Relaxed structures from a DFT study of these cases:
- an O vacancy with added F near the interface of orthorhombic Hf0.5Zr0.5O2(100) on amorphous SiO2
- an O vacancy near the interface of orthorhombic Hf0.5Zr0.5O2(100) on amorphous SiO2

They can include metastable forms and reference structures, such as a clean host or a free molecule. Learned potentials proposed many of the starting structures, and made any amorphous part.

A periodic cell (FHf25O174Si37Zr25, net moment 1 μB), relaxed in r2SCAN:
262
Lattice="11.3069 0 0 0.0483 11.343 0 0 0 25.8547" pbc="T T T"
O 8.568 5.854 0.044
O 9.619 7.957 0.035
O 11.159 10.256 0.01
O 6.685 1.056 0.134
O 2.776 6.005 0.213
O 9.249 1.859 0.275
O 0.271 6.744 0.332
O 4.883 7.66 0.292
O 7.214 8.822 0.301
O 4.802 4.089 0.431
O 2.41 10.922 0.387
Zr 2.396 1.836 0.948
Zr 9.066 4.075 1.007
Hf 1.038 4.941 0.977
Hf 3.516 9.311 1.111
Zr 11.263 8.595 1.174
Zr 4.599 5.828 1.302
Zr 6.81 10.703 1.272
Hf 10.437 0.604 1.438
Hf 5.87 2.765 1.382
Hf 8.188 7.383 1.449
O 8.774 10.717 1.736
O 4.224 1.558 1.775
O 10.883 3.624 1.857
O 6.546 6.174 1.887
O 1.821 8.417 1.891
O 2.011 3.406 2.446
O 5.317 10.067 2.422
O 0.923 1.075 2.467
O 7.662 3.293 2.466
O 8.863 5.59 2.625
O 9.907 7.907 2.574
O 6.463 1.011 2.744
O 3.218 5.576 2.707
O 4.123 7.923 2.697
O 11.022 10.225 2.673
O 0.687 6.075 2.944
O 5.274 3.985 3.031
O 7.479 8.638 3.012
O 2.998 10.689 3.02
O 9.764 1.584 3.121
Zr 4.584 0.489 3.628
Zr 0.256 2.834 3.64
Zr 2.4 7.312 3.644
Zr 7.035 5.099 3.682
Zr 9.265 9.684 3.73
Hf 7.932 1.796 4.04
Hf 3.42 4.064 4.045
Hf 10.295 6.287 4.031
Hf 5.633 8.579 3.982
Hf 1.24 10.873 3.983
O 3.479 1.966 4.458
O 10.324 4.223 4.529
O 5.807 6.52 4.487
O 1.225 8.788 4.496
O 8.069 11.08 4.525
O 0.503 1.269 5.049
O 5.055 10.331 5.05
O 7.289 3.546 5.09
O 9.566 8.086 5.071
O 1.676 3.54 5.25
O 2.748 5.803 5.151
O 8.467 5.818 5.237
O 6.176 1.285 5.345
O 3.935 8.073 5.278
O 10.706 10.38 5.267
O 4.68 4.237 5.73
O 0.186 6.513 5.721
O 6.945 8.799 5.698
O 2.469 11.067 5.715
O 9.161 2.002 5.766
Zr 2.319 1.788 6.303
Zr 9.111 4.076 6.315
Zr 4.583 6.342 6.301
Zr 0.081 8.629 6.281
Zr 6.856 10.881 6.304
Hf 10.372 0.631 6.621
Hf 8.129 7.422 6.602
Hf 3.657 9.675 6.626
Hf 5.866 2.873 6.684
Hf 1.373 5.13 6.674
O 6.444 6.214 7.112
O 1.943 8.537 7.115
O 4.146 1.728 7.196
O 10.957 3.971 7.174
O 8.69 10.828 7.168
O 0.836 1.131 7.624
O 7.639 3.428 7.742
O 3.163 5.648 7.716
O 9.906 7.952 7.65
O 5.418 10.232 7.693
O 11.052 10.22 7.82
O 8.798 5.688 7.855
O 4.303 7.976 7.864
O 6.535 1.161 7.995
O 2.002 3.395 7.953
O 0.772 6.265 8.35
O 7.534 8.557 8.331
O 9.777 1.756 8.429
O 5.255 3.953 8.434
O 3.074 10.821 8.371
Zr 6.968 5.224 8.93
Zr 2.531 7.433 8.883
Zr 9.231 9.746 8.894
Zr 4.758 0.639 8.991
Zr 0.184 2.904 8.97
Hf 1.226 10.866 9.142
Hf 10.231 6.436 9.19
Hf 5.728 8.715 9.301
Hf 7.945 1.942 9.365
Hf 3.439 4.055 9.359
O 1.245 8.801 9.616
O 5.727 6.619 9.681
O 10.326 4.373 9.832
O 8.283 11.289 9.949
O 3.531 1.983 9.976
O 0.608 1.239 10.153
O 9.65 8.173 10.238
O 2.756 5.84 10.277
O 10.731 10.402 10.346
O 5.135 10.458 10.314
O 7.322 3.719 10.436
O 8.444 6.003 10.417
O 3.928 8.201 10.51
O 1.621 3.568 10.649
O 6.202 1.465 10.651
O 7.074 8.976 10.933
O 0.053 6.57 11.017
O 4.687 4.309 11.062
O 2.286 10.887 11.091
O 9.195 2.23 11.152
Zr 0.218 8.694 11.423
Zr 2.199 1.596 11.531
Zr 9.068 4.308 11.516
Zr 4.505 6.416 11.457
Hf 10.087 0.46 11.663
Zr 6.821 10.984 11.695
Hf 1.279 5.304 11.885
Hf 8.317 7.603 11.853
Hf 5.93 3.062 12.14
O 6.449 6.431 12.15
O 1.927 8.273 12.238
Hf 3.467 9.562 12.191
O 10.894 4.046 12.553
O 8.561 11.124 12.58
O 0.304 1.537 12.671
O 3.563 1.054 12.913
O 3.072 5.837 12.857
O 9.995 8.236 12.89
O 11.122 10.379 12.89
O 8.826 5.859 13.008
O 4.68 7.808 13.141
O 5.248 10.421 13.073
O 6.161 1.299 13.181
O 7.479 3.862 13.236
O 1.921 3.345 13.29
Si 0.308 2.933 13.465
O 7.36 8.354 13.529
O 4.57 3.468 13.604
Si 6.165 7.311 13.555
Si 4.846 0.523 13.774
O 0.863 5.941 13.797
Si 10.509 9.345 13.983
Si 7.838 5.21 14.148
O 2.844 9.946 14.056
Si 2.35 6.189 14.341
Si 3.194 3.563 14.405
O 6.524 6.096 14.613
O 0.491 8.809 14.785
O 11.07 2.768 14.932
Si 2.068 9.03 15.11
O 9.424 9.701 15.12
O 2.924 4.937 15.207
O 2.684 7.524 15.164
O 4.749 0.663 15.396
O 2.851 2.372 15.456
O 8.713 5.011 15.484
O 0.437 0.407 16.032
Si 4.087 1.824 16.34
Si 11.062 1.844 16.262
O 9.779 7.352 16.267
O 5.056 3.135 16.478
Si 9.593 8.939 16.55
O 2.083 9.739 16.587
O 9.501 1.648 16.658
Si 9.38 5.854 16.707
Si 0.818 10.581 17.131
O 10.688 5.051 17.197
O 7.486 3.243 17.312
O 10.839 9.611 17.33
O 0.5 2.693 17.417
O 8.276 9.132 17.469
Si 5.976 3.635 17.705
O 3.645 1.412 17.846
Si 8.63 2.272 17.872
O 8.401 5.942 17.983
O 5.907 5.22 18.055
Si 11.014 3.85 18.228
O 1.074 11.339 18.543
O 7.895 1.093 18.681
O 9.644 3.162 18.788
Si 7.067 6.019 18.875
O 5.516 2.794 19.005
Si 7.965 8.737 19.002
O 6.793 7.618 19.094
Si 4.226 1.864 19.31
O 4.559 8.767 19.26
O 0.621 4.366 19.418
F 9.258 8.08 19.644
O 9.974 0.021 19.741
O 7.659 10.077 19.84
Si 8.386 0.158 19.899
O 1.174 6.959 19.869
Si 0.27 11.021 19.916
O 4.696 0.539 20.084
O 0.394 9.443 20.093
O 7.302 5.318 20.315
O 3.258 2.672 20.355
Si 1.107 5.455 20.472
Si 1.229 8.294 20.788
Si 4.352 8.731 20.889
O 2.591 5.114 20.963
O 2.746 8.798 21.053
O 0.814 0.486 21.171
O 5.03 4.373 21.171
O 8.075 0.87 21.291
Si 3.529 3.902 21.416
O 5.008 7.402 21.512
Si 6.539 4.678 21.594
Si 4.654 0.191 21.668
O 5.005 9.954 21.737
O 0.127 5.447 21.76
O 7.258 3.299 22.019
O 0.505 8.014 22.2
O 3.205 0.488 22.271
Si 7.235 1.723 22.345
O 5.738 1.113 22.446
Si 1.634 0.679 22.54
O 6.462 5.721 22.84
Si 0.247 6.586 22.907
O 3.354 3.646 23.015
Si 5.401 6.935 23.009
O 1.342 2.15 23.154
O 8.021 1.532 23.75
O 10.197 6.601 23.749
O 1.238 10.932 23.668
O 1.531 6.317 23.838
O 4.061 6.562 23.814
O 6.126 8.15 23.819
Si 2.473 2.848 24.125
Si 2.745 6.945 24.72
O 3.267 1.719 24.951
O 2.616 8.482 25.191
Si 7.869 1.923 25.279
Si 10.097 6.385 25.348
Si 5.831 8.662 25.305
Si 1.116 11.097 25.256
O 1.839 3.586 25.48
O 10.624 4.747 25.59
O 7.375 3.41 25.694
O 5.17 10.099 25.651
O 0.557 1.219 25.788

A periodic cell (FHf25O174Si37Zr25, charge -1), relaxed in r2SCAN:
262
Lattice="11.3069 0 0 0.0483 11.343 0 0 0 25.8547" pbc="T T T"
O 9.607 7.95 0.022
O 11.154 10.266 -0.001
O 6.681 1.068 0.137
O 8.566 5.841 0.061
O 2.758 6.029 0.142
O 9.243 1.866 0.292
O 0.258 6.742 0.325
O 4.869 7.691 0.278
O 7.203 8.825 0.307
O 4.788 4.086 0.437
O 2.399 10.932 0.386
Zr 2.394 1.835 0.944
Zr 9.072 4.068 1.015
Hf 1.051 4.951 0.961
Hf 3.504 9.309 1.077
Zr 4.575 5.853 1.243
Zr 11.254 8.598 1.151
Zr 6.799 10.707 1.259
Hf 10.435 0.603 1.434
Hf 5.869 2.769 1.381
Hf 8.176 7.381 1.438
O 8.768 10.713 1.733
O 4.224 1.558 1.777
O 10.891 3.632 1.863
O 6.523 6.171 1.875
O 1.809 8.42 1.887
O 5.32 10.073 2.425
O 0.916 1.076 2.472
O 7.661 3.295 2.47
O 2.012 3.402 2.455
O 8.85 5.592 2.631
O 9.902 7.907 2.56
O 6.463 1.016 2.743
O 3.211 5.576 2.663
O 4.117 7.928 2.684
O 11.02 10.222 2.667
O 0.685 6.081 2.943
O 5.274 3.963 3.049
O 7.477 8.625 3.018
O 2.995 10.699 3.025
O 9.761 1.586 3.122
Zr 4.582 0.494 3.622
Zr 0.256 2.836 3.638
Zr 2.395 7.316 3.626
Zr 7.02 5.1 3.673
Zr 9.259 9.683 3.717
Hf 7.929 1.799 4.037
Hf 3.418 4.067 4.024
Hf 10.289 6.291 4.022
Hf 5.625 8.583 3.972
Hf 1.237 10.874 3.977
O 3.476 1.969 4.46
O 10.322 4.227 4.529
O 5.798 6.521 4.483
O 1.225 8.788 4.494
O 8.067 11.079 4.521
O 5.053 10.334 5.048
O 0.501 1.27 5.051
O 7.288 3.55 5.09
O 2.749 5.804 5.129
O 9.565 8.086 5.064
O 1.675 3.543 5.248
O 8.462 5.821 5.236
O 6.174 1.288 5.343
O 3.931 8.077 5.273
O 10.702 10.38 5.263
O 4.674 4.239 5.73
O 0.183 6.514 5.718
O 6.939 8.799 5.696
O 2.464 11.068 5.716
O 9.159 2.003 5.766
Zr 2.318 1.792 6.298
Zr 9.11 4.08 6.309
Zr 4.581 6.343 6.292
Zr 0.079 8.63 6.274
Zr 6.855 10.881 6.298
Hf 10.373 0.632 6.616
Hf 8.127 7.423 6.595
Hf 3.656 9.677 6.62
Hf 5.864 2.878 6.677
Hf 1.371 5.132 6.664
O 6.441 6.215 7.109
O 1.941 8.539 7.112
O 4.146 1.728 7.193
O 10.957 3.973 7.171
O 8.689 10.828 7.164
O 0.836 1.133 7.622
O 9.905 7.953 7.645
O 7.638 3.43 7.74
O 3.158 5.652 7.706
O 5.417 10.234 7.687
O 11.052 10.222 7.817
O 8.797 5.69 7.853
O 4.301 7.978 7.86
O 6.536 1.164 7.99
O 2.003 3.397 7.95
O 0.771 6.266 8.346
O 7.533 8.557 8.327
O 9.778 1.756 8.427
O 5.254 3.954 8.432
O 3.074 10.821 8.371
Zr 6.968 5.225 8.927
Zr 2.53 7.436 8.88
Zr 9.23 9.746 8.89
Zr 4.76 0.642 8.986
Zr 0.187 2.904 8.967
Hf 1.226 10.865 9.141
Hf 10.231 6.436 9.187
Hf 5.726 8.716 9.296
Hf 7.946 1.943 9.361
Hf 3.439 4.054 9.358
O 1.241 8.8 9.612
O 5.726 6.62 9.677
O 10.324 4.372 9.826
O 8.277 11.287 9.94
O 3.532 1.983 9.975
O 0.613 1.24 10.15
O 9.65 8.173 10.233
O 2.758 5.841 10.272
O 10.729 10.404 10.344
O 5.144 10.462 10.302
O 7.325 3.72 10.432
O 8.445 6.003 10.414
O 3.93 8.205 10.507
O 6.202 1.469 10.645
O 1.626 3.569 10.648
O 7.073 8.974 10.928
O 0.051 6.566 11.014
O 4.689 4.309 11.059
O 2.282 10.882 11.093
O 9.196 2.227 11.151
Zr 0.214 8.693 11.423
Zr 2.204 1.592 11.533
Zr 9.071 4.307 11.515
Zr 4.503 6.418 11.454
Hf 10.09 0.457 11.666
Zr 6.817 10.984 11.687
Hf 1.283 5.306 11.886
Hf 8.315 7.602 11.852
Hf 5.933 3.063 12.142
O 6.446 6.431 12.144
O 1.925 8.259 12.227
Hf 3.457 9.556 12.209
O 10.904 4.042 12.541
O 8.559 11.124 12.571
O 0.31 1.534 12.664
O 3.564 1.038 12.912
O 3.076 5.836 12.857
O 9.992 8.232 12.885
O 11.117 10.37 12.891
O 8.825 5.856 13.003
O 4.68 7.806 13.139
O 5.25 10.414 13.066
O 6.161 1.294 13.172
O 7.484 3.86 13.234
O 1.931 3.331 13.295
Si 0.316 2.931 13.461
O 7.358 8.35 13.524
O 4.572 3.46 13.598
Si 6.164 7.307 13.555
Si 4.85 0.513 13.776
O 0.869 5.927 13.798
Si 10.508 9.334 13.99
O 2.835 9.927 14.064
Si 7.844 5.207 14.153
Si 2.355 6.181 14.348
Si 3.204 3.546 14.418
O 6.522 6.088 14.604
O 0.491 8.785 14.774
O 11.063 2.769 14.918
Si 2.059 9.022 15.136
O 9.417 9.697 15.112
O 2.933 4.926 15.206
O 2.681 7.515 15.168
O 4.76 0.644 15.392
O 2.879 2.356 15.47
O 8.718 5.017 15.484
O 0.462 0.409 15.99
Si 11.096 1.845 16.254
O 9.745 7.365 16.282
Si 4.114 1.8 16.362
O 5.096 3.103 16.474
Si 9.561 8.956 16.564
O 2.058 9.746 16.593
O 9.546 1.631 16.665
Si 9.392 5.852 16.718
Si 0.8 10.602 17.133
O 10.726 5.06 17.154
O 7.525 3.19 17.313
O 10.819 9.63 17.318
O 0.55 2.723 17.375
O 8.238 9.173 17.459
Si 6.019 3.6 17.708
O 3.687 1.385 17.864
Si 8.688 2.251 17.891
O 5.953 5.183 18.039
O 8.446 5.873 18.01
Si 11.064 3.872 18.2
O 0.922 0.098 18.507
O 8.002 1.064 18.715
O 9.707 3.166 18.772
Si 7.093 5.994 18.883
O 5.557 2.766 19.005
Si 7.92 8.745 18.993
O 6.819 7.577 19.053
Si 4.273 1.834 19.336
O 0.664 4.401 19.385
O 4.205 9.012 19.354
F 9.267 8.138 19.59
Si 8.401 0.104 19.948
O 1.225 6.97 19.924
O 7.608 10.069 19.852
Si 0.314 11.018 19.933
O 10.026 11.18 19.87
O 4.786 0.564 20.148
O 0.714 9.494 20.065
O 3.274 2.663 20.334
O 7.318 5.29 20.325
Si 1.124 5.464 20.483
Si 1.308 8.28 20.896
Si 4.251 8.753 20.862
O 2.578 5.073 21.014
O 0.803 0.562 21.165
O 5.037 4.354 21.151
O 8.072 0.863 21.312
Si 3.544 3.876 21.413
O 5.087 7.438 21.45
Si 6.534 4.676 21.603
O 2.737 8.542 21.561
Si 4.662 0.155 21.714
O 0.105 5.429 21.747
O 4.931 9.934 21.857
O 7.241 3.29 22.046
O 0.249 8.034 22.116
O 3.204 0.564 22.265
Si 7.223 1.711 22.364
Si 1.637 0.717 22.527
O 5.746 1.083 22.522
O 6.433 5.715 22.847
Si 0.154 6.612 22.855
Si 5.397 6.976 22.938
O 3.399 3.622 23.024
O 1.336 2.176 23.178
O 10.133 6.546 23.744
O 1.234 10.962 23.655
O 8.046 1.538 23.76
O 1.474 6.431 23.776
O 4.053 6.619 23.778
O 6.156 8.138 23.819
Si 2.493 2.85 24.124
Si 2.721 6.992 24.644
O 3.27 1.718 24.967
O 2.594 8.512 25.195
Si 1.111 11.11 25.24
Si 7.869 1.931 25.28
Si 10.085 6.37 25.342
Si 5.833 8.674 25.277
O 1.855 3.59 25.487
O 10.627 4.737 25.596
O 5.176 10.113 25.645
O 7.373 3.416 25.704
O 0.55 1.226 25.794

A periodic cell (FHf25O174Si37Zr25, charge -1), relaxed in r2SCAN:
262
Lattice="11.3069 0 0 0.0483 11.343 0 0 0 25.8547" pbc="T T T"
O 9.692 8.006 0.006
O 11.209 10.286 0.022
O 6.746 1.078 0.145
O 2.878 6.015 0.151
O 4.954 7.659 0.219
O 7.269 8.842 0.244
O 9.314 1.897 0.285
O 0.343 6.786 0.32
O 4.884 4.12 0.404
O 2.456 10.927 0.38
Zr 2.435 1.849 0.948
Zr 9.122 4.133 0.935
Hf 1.098 4.973 0.919
Hf 3.563 9.303 1.039
Zr 11.306 8.623 1.176
Zr 4.652 5.851 1.281
Zr 6.844 10.702 1.254
Hf 10.482 0.618 1.419
Hf 5.928 2.784 1.354
Hf 8.243 7.409 1.395
O 8.811 10.74 1.726
O 4.27 1.601 1.776
O 10.926 3.697 1.818
O 6.605 6.199 1.847
O 1.871 8.453 1.878
O 7.704 3.332 2.425
O 2.039 3.426 2.438
O 5.337 10.099 2.398
O 0.947 1.1 2.459
O 8.908 5.621 2.578
O 9.928 7.937 2.555
O 6.505 1.032 2.735
O 3.234 5.598 2.667
O 4.173 7.931 2.65
O 11.051 10.245 2.681
O 0.719 6.131 2.939
O 5.305 4.026 3.009
O 7.497 8.678 2.963
O 3.025 10.738 3.037
O 9.798 1.624 3.103
Zr 4.615 0.522 3.615
Zr 0.274 2.864 3.611
Zr 7.071 5.125 3.646
Zr 2.434 7.34 3.614
Zr 9.283 9.707 3.716
Hf 7.965 1.824 4.014
Hf 3.441 4.089 4.019
Hf 10.322 6.311 4.009
Hf 5.66 8.603 3.955
Hf 1.269 10.896 3.981
O 3.503 1.996 4.454
O 10.34 4.247 4.509
O 5.83 6.541 4.461
O 1.252 8.803 4.497
O 8.101 11.109 4.519
O 0.518 1.295 5.032
O 5.076 10.348 5.03
O 7.308 3.567 5.061
O 2.763 5.825 5.128
O 9.582 8.103 5.054
O 1.689 3.567 5.234
O 8.482 5.84 5.219
O 6.192 1.307 5.331
O 3.953 8.095 5.258
O 10.724 10.395 5.272
O 4.695 4.262 5.718
O 0.193 6.529 5.721
O 6.972 8.819 5.672
O 2.48 11.09 5.723
O 9.177 2.023 5.759
Zr 2.317 1.813 6.291
Zr 9.119 4.095 6.301
Zr 4.585 6.36 6.285
Zr 0.086 8.642 6.274
Zr 6.865 10.9 6.29
Hf 10.379 0.643 6.614
Hf 8.135 7.436 6.592
Hf 3.663 9.69 6.615
Hf 5.872 2.889 6.666
Hf 1.377 5.146 6.664
O 6.443 6.236 7.105
O 1.94 8.565 7.13
O 4.15 1.744 7.184
O 10.962 3.981 7.165
O 8.693 10.84 7.17
O 0.837 1.14 7.604
O 9.903 7.964 7.645
O 7.636 3.444 7.726
O 3.159 5.668 7.704
O 5.416 10.246 7.662
O 8.795 5.7 7.849
O 11.048 10.229 7.833
O 2.005 3.404 7.947
O 4.292 7.992 7.863
O 6.542 1.171 7.982
O 7.523 8.571 8.327
O 9.775 1.762 8.428
O 5.247 3.959 8.428
O 0.762 6.273 8.351
O 3.074 10.824 8.383
Zr 6.952 5.236 8.924
Zr 2.518 7.448 8.894
Zr 9.227 9.751 8.896
Zr 4.758 0.658 8.975
Zr 0.188 2.897 8.963
Hf 10.221 6.438 9.193
Hf 1.229 10.835 9.157
Hf 5.71 8.721 9.298
Hf 7.942 1.943 9.362
Hf 3.432 4.058 9.363
O 5.7 6.623 9.684
O 1.207 8.776 9.652
O 10.319 4.369 9.833
O 3.534 1.983 9.997
O 8.286 11.289 9.968
O 0.64 1.225 10.117
O 9.616 8.171 10.241
O 2.727 5.84 10.271
O 5.166 10.481 10.263
O 7.31 3.72 10.423
O 8.419 5.995 10.409
O 10.719 10.397 10.375
O 3.902 8.226 10.545
O 6.193 1.476 10.639
O 1.606 3.557 10.646
O 7.031 8.966 10.945
O 11.313 6.556 11.038
O 4.667 4.32 11.058
O 2.257 10.847 11.135
O 9.172 2.219 11.153
Zr 2.181 1.568 11.536
Zr 9.052 4.296 11.514
Zr 4.452 6.431 11.465
Zr 0.149 8.685 11.471
Hf 10.01 0.425 11.688
Zr 6.75 10.979 11.697
Hf 1.228 5.27 11.886
Hf 8.251 7.58 11.85
Hf 5.909 3.068 12.127
O 6.389 6.402 12.162
O 1.854 8.238 12.286
Hf 3.36 9.538 12.349
O 0.279 1.491 12.619
O 10.858 3.99 12.565
O 8.476 11.128 12.603
O 3.009 5.821 12.853
O 9.897 8.214 12.894
O 3.481 0.978 12.974
O 8.785 5.832 13.003
O 10.992 10.349 12.964
O 6.096 1.29 13.148
O 5.192 10.403 13.119
O 7.455 3.833 13.24
O 4.625 7.771 13.197
O 1.882 3.284 13.296
Si 0.271 2.86 13.466
O 7.3 8.317 13.535
O 4.519 3.422 13.58
Si 6.118 7.265 13.581
Si 4.809 0.523 13.806
O 0.801 5.869 13.799
Si 10.356 9.298 14.05
Si 7.827 5.173 14.166
O 2.705 9.877 14.195
Si 2.281 6.14 14.349
Si 3.156 3.512 14.409
O 6.502 6.048 14.626
O 0.332 8.703 14.805
O 11.028 2.607 14.91
O 2.891 4.894 15.194
O 2.56 7.46 15.205
Si 1.881 8.945 15.225
O 9.225 9.618 15.152
O 4.774 0.704 15.425
O 2.838 2.339 15.481
O 8.72 4.974 15.485
O 0.336 0.239 16.085
Si 11.008 1.697 16.266
Si 4.085 1.848 16.388
O 9.527 7.341 16.403
O 4.986 3.211 16.535
O 9.432 1.551 16.615
Si 9.253 8.933 16.649
Si 9.418 5.768 16.734
O 1.813 9.535 16.731
O 10.796 4.997 17.094
O 7.436 3.146 17.24
Si 0.596 10.47 17.309
O 0.475 2.593 17.363
O 7.818 9.125 17.436
O 10.501 9.604 17.412
Si 5.992 3.647 17.734
Si 8.583 2.186 17.837
O 3.682 1.392 17.886
O 6.065 5.223 18.149
O 8.602 5.611 18.1
Si 11.013 3.771 18.16
O 7.807 1.046 18.671
O 9.615 3.119 18.687
O 0.937 11.237 18.651
Si 7.113 8.942 18.918
O 5.521 2.817 19.034
Si 7.321 5.847 19.017
O 5.489 9.065 19.176
Si 4.259 1.855 19.35
O 0.588 4.244 19.401
O 7.344 7.41 19.36
O 10 0.185 19.531
O 1.256 6.806 19.642
Si 8.452 0.153 19.876
O 0.522 9.262 19.885
O 7.817 10.024 19.889
O 4.773 0.558 20.138
Si 0.117 10.85 20.164
O 3.075 8.639 20.312
O 3.298 2.649 20.401
O 7.453 5.051 20.413
Si 1.115 5.382 20.385
Si 1.514 8.191 20.463
Si 4.661 8.767 20.565
O 2.578 5.055 20.958
O 1.085 0.459 21.068
O 8.128 0.929 21.246
O 5.056 4.393 21.2
O 5.194 7.431 21.331
Si 3.559 3.893 21.435
F 10.553 10.401 21.541
Si 4.706 0.152 21.709
Si 6.567 4.605 21.685
O 0.143 5.518 21.681
O 4.975 9.907 21.678
O 1.103 7.923 22.027
O 7.18 3.233 22.252
O 3.315 0.507 22.392
Si 7.302 1.634 22.397
Si 1.71 0.658 22.507
O 5.849 0.945 22.536
O 6.501 5.76 22.83
Si 0.453 6.654 22.8
Si 5.469 7.015 22.87
O 3.406 3.661 23.042
O 1.402 2.131 23.151
O 4.096 6.679 23.649
O 10.412 6.815 23.68
O 6.177 8.214 23.733
O 1.303 10.931 23.665
O 8.139 1.422 23.778
O 1.603 6.235 23.853
Si 2.516 2.837 24.119
Si 2.827 6.949 24.647
O 3.325 1.741 24.979
O 2.67 8.478 25.161
Si 5.891 8.679 25.234
Si 1.164 11.115 25.236
Si 7.944 1.917 25.269
Si 10.201 6.464 25.257
O 1.878 3.588 25.477
O 10.691 4.808 25.505
O 7.447 3.418 25.638
O 5.221 10.108 25.619
O 0.608 1.235 25.781
O 8.652 5.915 25.809
